Relaxed structures from a DFT study of As on Ga's site at the Ga core of the Frank partial of vacancy type in GaAs (F-43m)

They can include metastable forms and reference structures, such as a clean host or a free molecule. Learned potentials proposed many of the starting structures, and made any amorphous part.

The defect in the dipole's cell (As309Ga307), relaxed in r2SCAN:
616
Lattice="21.3215 -21.2769 -1.8854 20.0624 21.2769 1.9412 0 0 16.0337" pbc="T T T"
As 23.977 -11.861 0.049
Ga 26.297 -11.021 0.028
As 26.307 -8.55 0.032
Ga 28.57 -7.598 0.006
As 33.087 -7.476 0.031
Ga 7.865 -6.643 0.043
As 28.486 -5.152 0.021
Ga 23.996 -4.528 0.041
As 7.914 -4.173 0.031
As 30.618 -3.849 0.035
As 35.304 -3.733 0.05
Ga 10.276 -3.62 -0.032
Ga 3.358 -2.956 0.03
As 24.032 -2.1 0.039
Ga 29.383 -1.66 0.041
Ga 26.294 -1.238 0.021
As 3.502 -0.471 0.042
As 37.729 -0.349 0.049
As 19.113 -18.336 0.091
Ga 21.499 -17.573 0.093
As 21.588 -15.109 0.072
Ga 23.945 -14.328 0.059
Ga 16.947 -14.099 0.077
As 17.001 -11.635 0.07
Ga 19.346 -10.947 0.064
Ga 12.427 -10.407 0.077
As 19.376 -8.498 0.062
As 12.442 -7.952 0.089
Ga 21.697 -7.752 0.052
Ga 14.81 -7.392 0.058
Ga 35.286 -6.264 0.051
As 21.702 -5.31 0.052
As 14.841 -4.961 0.06
Ga 17.185 -4.329 0.066
Ga 37.663 -2.844 0.055
As 17.224 -1.91 0.089
Ga 19.533 -1.171 0.068
Ga 12.696 -0.596 0.094
Ga 14.952 2.116 0.216
As 12.597 1.735 0.87
Ga 9.474 7.564 1.786
As 7.359 6.185 1.938
As 14.093 7.652 1.923
As 9.537 10.023 1.875
As 16.309 11.025 1.949
Ga 11.697 11.311 1.912
Ga 27.459 -14.288 2.034
As 27.472 -11.784 2.04
Ga 29.687 -10.634 2.012
As 29.756 -8.167 2.038
Ga 25.152 -7.753 2.042
Ga 31.904 -6.856 2.045
As 25.147 -5.3 2.041
As 4.508 -3.837 2.032
Ga 6.895 -3.168 2.034
As 7.173 -0.653 2.023
As 34.09 -0.288 2.044
Ga 4.816 0.319 2.021
Ga 31.892 1.009 2.027
As 22.984 1.184 2.044
Ga 25.303 1.942 2.035
As 4.97 2.821 2.01
As 32.163 3.484 2.026
Ga 7.376 3.607 2.017
Ga 34.547 4.034 2.025
As 25.303 4.351 2.023
As 18.535 4.524 2.044
Ga 27.651 4.911 2.017
Ga 20.824 5.303 2.026
As 34.654 6.52 2.013
As 27.725 7.347 2.003
As 20.845 7.742 1.993
Ga 30.101 7.859 2.007
Ga 23.16 8.476 1.996
Ga 16.337 8.582 1.962
As 30.122 10.316 1.998
As 23.188 10.92 1.982
Ga 25.528 11.599 1.988
Ga 18.615 11.866 1.964
As 25.563 14.048 1.977
As 18.641 14.322 1.955
Ga 20.981 15.104 1.966
As 21.051 17.564 1.958
As 22.684 -18.404 2.102
Ga 17.944 -17.487 2.095
As 25.119 -15.143 2.067
As 18.066 -15.008 2.08
Ga 20.427 -14.273 2.077
As 20.482 -11.809 2.067
As 13.545 -11.338 2.07
Ga 22.818 -11.038 2.056
Ga 15.897 -10.717 2.073
As 22.844 -8.58 2.052
As 15.919 -8.267 2.074
As 8.957 -7.571 2.054
Ga 18.265 -7.623 2.067
Ga 11.306 -6.967 2.063
As 18.287 -5.187 2.071
As 11.32 -4.483 2.069
Ga 20.6 -4.454 2.06
Ga 27.394 -4.349 2.074
As 31.999 -4.348 2.129
Ga 13.728 -4.116 2.066
Ga 34.117 -2.896 2.051
As 20.652 -2.017 2.063
As 27.67 -1.931 2.056
As 13.695 -1.721 2.075
Ga 22.945 -1.24 2.054
Ga 16.07 -1.076 2.082
Ga 38.966 0.461 2.052
As 16.252 1.315 2.092
Ga 18.518 2.094 2.062
Ga 13.993 5.258 2.126
As 11.569 4.743 2.537
As 12.741 1.497 3.386
As 10.849 6.881 3.663
Ga 12.899 8.272 3.908
As 12.896 10.704 3.929
As 15.154 14.249 3.944
As 19.98 20.879 3.949
Ga 26.275 -11.034 4.046
As 26.281 -8.573 4.047
As 12.445 -7.94 4.044
Ga 28.511 -7.576 4.036
As 28.52 -5.18 4.043
Ga 30.567 -3.845 4.042
Ga 3.359 -2.96 4.029
Ga 29.518 -1.683 3.953
As 3.507 -0.475 4
Ga 1.17 0.399 3.996
As 30.551 0.498 4.029
Ga 35.381 0.519 4.043
Ga 15.037 2.111 4.027
As 8.553 2.614 4.046
As 35.625 3.051 4.033
Ga 3.751 3.655 3.995
As 28.734 4.102 4.044
As 21.912 4.454 4.038
Ga 31.121 4.477 4.042
Ga 24.222 5.187 4.042
Ga 17.429 5.347 4.046
As 31.208 6.936 4.019
Ga 33.572 7.478 4.02
As 24.272 7.618 4.001
As 17.438 7.78 3.987
Ga 26.613 8.267 3.986
Ga 19.735 8.586 3.998
As 26.642 10.702 3.986
As 19.749 11.034 3.975
Ga 29.015 11.246 3.999
Ga 15.134 11.769 3.953
Ga 22.077 11.795 3.983
As 22.122 14.252 3.972
Ga 24.476 14.966 3.983
Ga 17.474 15.132 3.956
As 17.515 17.601 3.951
Ga 19.882 18.401 3.958
As 19.113 -18.34 4.102
Ga 21.499 -17.579 4.107
As 21.583 -15.116 4.085
Ga 23.938 -14.337 4.075
Ga 16.944 -14.106 4.082
As 23.962 -11.872 4.063
As 17.001 -11.641 4.074
Ga 19.346 -10.949 4.072
Ga 12.434 -10.394 4.059
As 19.378 -8.5 4.069
Ga 21.7 -7.754 4.06
As 33.088 -7.48 4.054
Ga 14.809 -7.372 4.084
Ga 7.857 -6.64 4.058
Ga 35.283 -6.261 4.056
As 21.703 -5.311 4.061
As 14.833 -4.935 4.093
Ga 23.998 -4.53 4.056
Ga 17.183 -4.325 4.077
As 7.899 -4.166 4.062
As 35.302 -3.733 4.057
Ga 37.659 -2.843 4.068
As 24.025 -2.102 4.068
As 17.229 -1.906 4.068
Ga 26.293 -1.254 4.06
Ga 19.539 -1.164 4.061
Ga 12.698 -0.788 4.133
As 37.729 -0.349 4.055
Ga 8.245 0.112 4.147
As 26.387 1.134 4.054
As 19.556 1.266 4.092
Ga 21.857 2.02 4.051
As 15.168 4.503 4.087
Ga 10.266 -3.645 4.175
Ga 11.026 3.09 4.251
As 10.345 -1.225 4.815
Ga 28.613 1.806 4.794
Ga 9.558 7.326 5.787
As 9.598 9.875 5.833
As 7.347 6.149 5.901
As 13.995 7.521 5.941
Ga 11.689 11.298 5.933
Ga 27.494 -14.307 6.048
As 27.489 -11.799 6.037
Ga 29.716 -10.664 5.958
As 29.777 -8.186 6.005
Ga 31.892 -6.771 6.037
Ga 27.418 -4.365 6.047
As 31.9 -4.255 6.038
As 4.472 -3.852 6.041
As 27.749 -1.941 6.025
As 34.139 -0.331 6.048
Ga 4.668 0.34 6.03
Ga 31.94 0.871 6.034
Ga 25.221 1.912 6.042
As 4.953 2.823 5.999
As 32.157 3.411 6.03
Ga 7.375 3.601 6.018
Ga 34.528 4.022 6.034
As 25.339 4.341 6.032
Ga 27.671 5.053 6.024
Ga 20.806 5.294 6.042
As 34.65 6.51 6.026
As 27.71 7.451 6.012
As 20.857 7.735 5.998
Ga 30.105 7.882 6.016
Ga 16.25 8.515 5.981
Ga 23.17 8.478 6.003
As 30.13 10.334 6.008
As 23.189 10.92 5.989
As 16.285 10.979 5.963
Ga 25.534 11.579 5.996
Ga 18.594 11.843 5.975
As 25.562 14.033 5.99
As 18.631 14.306 5.964
Ga 20.974 15.095 5.972
As 21.049 17.558 5.963
As 22.696 -18.403 6.114
Ga 17.939 -17.487 6.101
As 25.138 -15.145 6.075
As 18.061 -15.007 6.089
Ga 20.421 -14.273 6.086
As 20.478 -11.81 6.077
As 13.536 -11.317 6.077
Ga 22.812 -11.037 6.067
Ga 15.896 -10.73 6.078
As 22.84 -8.579 6.064
As 15.921 -8.286 6.076
Ga 25.147 -7.749 6.053
As 8.971 -7.576 6.061
Ga 18.265 -7.627 6.074
Ga 11.355 -7.095 6.076
As 25.156 -5.299 6.051
As 18.285 -5.193 6.077
As 11.406 -4.667 6.083
Ga 20.597 -4.457 6.068
Ga 13.74 -4.012 6.1
Ga 6.837 -3.168 6.064
Ga 34.082 -2.938 6.055
As 20.628 -2.024 6.078
As 13.842 -1.568 6.141
Ga 22.932 -1.253 6.075
Ga 16.188 -1.033 6.086
As 6.923 -0.637 6.083
Ga 38.974 0.456 6.061
As 22.937 1.173 6.055
As 16.051 1.369 6.133
Ga 18.383 2.111 6.08
As 18.505 4.537 6.07
Ga 13.897 5.073 6.074
As 12.105 3.432 6.385
As 10.376 -1.189 7.341
Ga 28.62 1.822 7.269
As 10.705 6.862 7.843
Ga 12.833 8.196 7.939
As 12.881 10.657 7.94
Ga 26.287 -11.033 8.045
As 26.291 -8.574 8.049
Ga 28.539 -7.606 8.024
As 33.071 -7.449 8.047
As 28.523 -5.2 8.038
As 7.914 -4.173 8.048
Ga 10.276 -3.62 7.985
Ga 3.36 -2.957 8.047
Ga 26.371 -1.225 8.038
Ga 8.331 0.207 7.963
Ga 1.17 0.4 8.035
As 30.543 0.493 8.033
As 26.402 1.155 8.035
As 8.585 2.822 8.045
As 35.622 3.046 8.038
Ga 3.771 3.655 8.005
As 28.737 4.117 8.011
As 21.918 4.454 8.041
Ga 31.125 4.478 8.017
Ga 24.224 5.191 8.017
As 31.21 6.937 8.018
Ga 33.57 7.494 8.023
As 24.268 7.621 8.014
As 17.448 7.78 7.982
Ga 26.61 8.265 8.034
Ga 19.742 8.583 7.992
As 26.639 10.7 8.013
As 19.751 11.031 7.981
Ga 29.009 11.245 8.01
Ga 15.114 11.757 7.957
Ga 22.076 11.79 7.99
As 15.146 14.245 7.952
As 22.113 14.244 7.98
Ga 24.463 14.954 7.987
Ga 17.469 15.129 7.964
As 17.517 17.6 7.959
Ga 19.889 18.404 7.967
As 20.005 20.882 7.957
As 19.112 -18.339 8.106
Ga 21.497 -17.576 8.109
As 21.585 -15.113 8.088
Ga 23.941 -14.333 8.076
Ga 16.946 -14.1 8.093
As 23.97 -11.87 8.066
As 17.001 -11.635 8.086
Ga 19.346 -10.946 8.081
Ga 12.427 -10.407 8.094
As 19.378 -8.497 8.079
As 12.443 -7.952 8.106
Ga 21.699 -7.749 8.069
Ga 14.81 -7.392 8.075
Ga 7.865 -6.643 8.06
Ga 35.277 -6.259 8.067
As 21.71 -5.304 8.069
As 14.841 -4.961 8.077
Ga 24.011 -4.534 8.058
Ga 17.185 -4.329 8.083
Ga 30.564 -3.859 8.051
As 35.289 -3.733 8.066
Ga 37.649 -2.848 8.071
As 24.096 -2.101 8.056
As 17.218 -1.911 8.105
Ga 29.519 -1.693 8.054
Ga 19.523 -1.169 8.085
Ga 12.693 -0.595 8.11
As 3.503 -0.471 8.059
As 37.722 -0.352 8.064
Ga 35.372 0.516 8.06
As 19.559 1.261 8.054
Ga 21.857 2.022 8.057
As 15.111 4.518 8.117
Ga 17.385 5.349 8.08
Ga 14.952 2.115 8.233
Ga 10.729 4.355 8.161
As 12.597 1.736 8.886
Ga 9.473 7.57 9.802
As 14.096 7.648 9.94
As 9.535 10.029 9.891
Ga 11.687 11.336 9.928
Ga 29.688 -10.622 10.03
As 29.765 -8.158 10.045
Ga 27.419 -4.373 10.041
As 4.508 -3.837 10.049
Ga 22.956 -1.241 10.046
As 7.174 -0.653 10.04
Ga 4.817 0.319 10.038
Ga 31.881 0.991 10.041
As 4.97 2.821 10.027
As 32.16 3.474 10.035
Ga 7.376 3.609 10.034
Ga 34.543 4.032 10.038
As 25.299 4.357 10.038
Ga 27.648 4.915 10.039
Ga 20.823 5.305 10.044
As 7.36 6.187 9.955
As 34.652 6.518 10.029
As 27.725 7.35 10.023
As 20.845 7.743 10.01
Ga 30.101 7.861 10.023
Ga 23.16 8.478 10.015
Ga 16.339 8.583 9.98
As 30.122 10.318 10.015
As 23.188 10.921 10
As 16.31 11.026 9.966
Ga 25.529 11.598 10.006
Ga 18.616 11.865 9.981
As 25.563 14.047 9.995
As 18.641 14.321 9.971
Ga 20.982 15.103 9.983
As 21.054 17.563 9.975
As 22.684 -18.404 10.118
Ga 17.943 -17.487 10.109
As 25.119 -15.144 10.083
As 18.065 -15.008 10.097
Ga 20.426 -14.273 10.094
Ga 27.46 -14.286 10.051
As 20.48 -11.81 10.084
As 27.474 -11.783 10.055
As 13.545 -11.339 10.087
Ga 22.816 -11.039 10.072
Ga 15.897 -10.717 10.09
As 22.841 -8.581 10.07
As 15.92 -8.267 10.091
Ga 25.149 -7.754 10.055
As 8.957 -7.571 10.072
Ga 18.266 -7.622 10.084
Ga 11.305 -6.968 10.08
Ga 31.895 -6.775 10.056
As 25.156 -5.303 10.061
As 18.289 -5.186 10.087
As 11.32 -4.484 10.086
Ga 20.602 -4.451 10.074
As 31.902 -4.263 10.062
Ga 13.727 -4.116 10.083
Ga 6.896 -3.167 10.051
Ga 34.068 -2.923 10.062
As 20.657 -2.015 10.068
As 27.73 -1.945 10.068
As 13.691 -1.721 10.091
Ga 16.065 -1.076 10.098
As 34.08 -0.301 10.055
Ga 38.965 0.458 10.064
As 22.983 1.184 10.059
As 16.251 1.314 10.11
Ga 25.298 1.95 10.053
Ga 18.517 2.095 10.079
As 18.534 4.525 10.061
Ga 13.994 5.255 10.144
As 11.569 4.744 10.553
As 12.741 1.497 11.402
As 10.849 6.883 11.678
Ga 12.9 8.274 11.919
As 12.897 10.706 11.934
Ga 28.511 -7.578 12.034
As 33.088 -7.48 12.046
As 28.519 -5.182 12.047
Ga 3.359 -2.96 12.045
As 3.507 -0.475 12.017
Ga 1.17 0.399 12.012
Ga 35.383 0.52 12.043
Ga 15.037 2.109 12.045
As 35.625 3.051 12.046
Ga 3.751 3.655 12.012
Ga 31.121 4.476 12.05
As 31.208 6.934 12.032
Ga 33.572 7.478 12.035
As 24.272 7.618 12.019
As 17.439 7.78 12.004
Ga 26.614 8.265 12.007
Ga 19.736 8.586 12.016
As 26.642 10.701 12.005
As 19.75 11.034 11.992
Ga 29.015 11.245 12.017
Ga 15.134 11.772 11.968
Ga 22.077 11.795 12.001
As 15.153 14.251 11.959
As 22.122 14.252 11.99
Ga 24.476 14.966 12
Ga 17.472 15.13 11.972
As 17.515 17.599 11.961
Ga 19.882 18.401 11.972
As 19.98 20.878 11.964
As 19.113 -18.338 12.118
Ga 21.499 -17.579 12.123
As 21.584 -15.115 12.101
Ga 23.938 -14.337 12.09
Ga 16.946 -14.104 12.099
As 23.962 -11.872 12.079
As 17.001 -11.64 12.091
Ga 26.275 -11.034 12.059
Ga 19.347 -10.948 12.089
Ga 12.434 -10.396 12.076
As 26.281 -8.574 12.061
As 19.378 -8.5 12.086
As 12.445 -7.941 12.061
Ga 21.7 -7.753 12.076
Ga 14.809 -7.372 12.1
Ga 7.857 -6.64 12.076
Ga 35.283 -6.262 12.074
As 21.704 -5.311 12.078
As 14.833 -4.935 12.109
Ga 23.999 -4.53 12.059
Ga 17.183 -4.325 12.092
As 7.899 -4.166 12.08
Ga 30.566 -3.851 12.054
As 35.301 -3.733 12.057
Ga 37.659 -2.843 12.074
As 24.027 -2.102 12.057
As 17.229 -1.907 12.08
Ga 29.521 -1.687 12.097
Ga 26.294 -1.253 12.051
Ga 19.539 -1.164 12.067
As 37.73 -0.349 12.067
As 30.558 0.491 12.055
As 26.393 1.134 12.06
As 19.557 1.266 12.108
Ga 21.858 2.02 12.067
As 8.552 2.614 12.062
As 28.735 4.095 12.062
As 15.169 4.501 12.104
As 21.913 4.453 12.054
Ga 24.222 5.188 12.06
Ga 17.43 5.347 12.063
Ga 10.266 -3.645 12.192
Ga 12.698 -0.788 12.151
Ga 8.245 0.112 12.165
Ga 11.026 3.09 12.267
As 10.345 -1.225 12.832
Ga 28.619 1.798 12.818
Ga 9.558 7.325 13.803
As 9.599 9.874 13.847
As 7.347 6.149 13.918
Ga 11.689 11.298 13.934
Ga 29.716 -10.678 13.974
As 29.768 -8.197 14.012
Ga 31.902 -6.854 14.049
Ga 27.394 -4.342 14.014
As 31.994 -4.344 13.975
As 27.689 -1.928 14.035
Ga 4.667 0.34 14.047
Ga 31.962 0.89 14.043
As 4.952 2.823 14.016
As 32.162 3.42 14.041
Ga 7.375 3.6 14.035
Ga 34.533 4.025 14.049
As 25.341 4.336 14.046
Ga 27.676 5.039 14.046
As 34.652 6.512 14.042
As 27.712 7.44 14.031
As 13.995 7.521 13.954
As 20.857 7.734 14.016
Ga 30.105 7.878 14.031
Ga 16.25 8.515 13.997
Ga 23.17 8.477 14.021
As 30.13 10.331 14.024
As 23.189 10.919 14.007
As 16.285 10.979 13.978
Ga 25.534 11.579 14.014
Ga 18.594 11.843 13.992
As 25.562 14.033 14.007
As 18.631 14.306 13.98
Ga 20.973 15.096 13.989
As 21.049 17.559 13.978
As 22.695 -18.402 14.131
Ga 17.942 -17.485 14.119
As 25.137 -15.144 14.092
As 18.063 -15.005 14.106
Ga 20.423 -14.272 14.103
Ga 27.493 -14.309 14.065
As 20.48 -11.808 14.094
As 27.487 -11.8 14.052
As 13.535 -11.319 14.094
Ga 22.814 -11.036 14.083
Ga 15.895 -10.731 14.095
As 22.842 -8.577 14.082
As 15.92 -8.287 14.093
Ga 25.15 -7.749 14.065
As 8.971 -7.578 14.077
Ga 18.263 -7.628 14.091
Ga 11.355 -7.095 14.093
As 25.148 -5.297 14.072
As 18.283 -5.194 14.093
As 11.406 -4.667 14.1
Ga 20.595 -4.459 14.082
Ga 13.74 -4.013 14.116
As 4.471 -3.852 14.058
Ga 6.837 -3.168 14.081
Ga 34.132 -2.914 14.067
As 20.624 -2.025 14.083
Ga 22.922 -1.25 14.066
Ga 16.192 -1.034 14.102
As 6.923 -0.637 14.1
As 34.155 -0.319 14.059
Ga 38.974 0.458 14.075
As 22.943 1.174 14.069
Ga 25.231 1.906 14.057
Ga 18.384 2.109 14.096
As 18.506 4.535 14.087
Ga 13.897 5.073 14.089
Ga 20.807 5.292 14.059
As 13.845 -1.568 14.157
As 16.051 1.368 14.151
As 12.106 3.432 14.401
Ga 28.653 1.781 15.299
As 10.377 -1.189 15.359
As 10.706 6.86 15.859
As 12.88 10.656 15.946
Ga 8.332 0.207 15.98
As 30.61 0.453 16.044
Ga 3.771 3.655 16.022
As 28.742 4.089 16.03
Ga 31.126 4.474 16.035
Ga 24.227 5.184 16.034
As 31.209 6.933 16.034
Ga 33.569 7.492 16.04
As 24.27 7.615 16.031
As 17.447 7.779 15.999
Ga 12.832 8.194 15.951
Ga 26.611 8.263 16.049
Ga 19.741 8.582 16.009
As 26.639 10.698 16.029
As 19.75 11.03 15.998
Ga 29.009 11.243 16.027
Ga 15.113 11.755 15.973
Ga 22.075 11.79 16.007
As 15.148 14.243 15.967
As 22.113 14.245 15.997
Ga 24.462 14.955 16.004
Ga 17.47 15.13 15.98
As 17.517 17.602 15.97
Ga 19.888 18.405 15.981
As 20.005 20.882 15.973
Ga 1.168 0.401 16.052
Ga 35.382 0.522 16.078
As 26.409 1.145 16.052
As 19.561 1.26 16.07
Ga 21.86 2.018 16.073
As 8.585 2.822 16.062
As 35.625 3.051 16.055
As 15.11 4.519 16.134
As 21.92 4.451 16.058
Ga 17.385 5.348 16.096
Ga 10.729 4.353 16.178
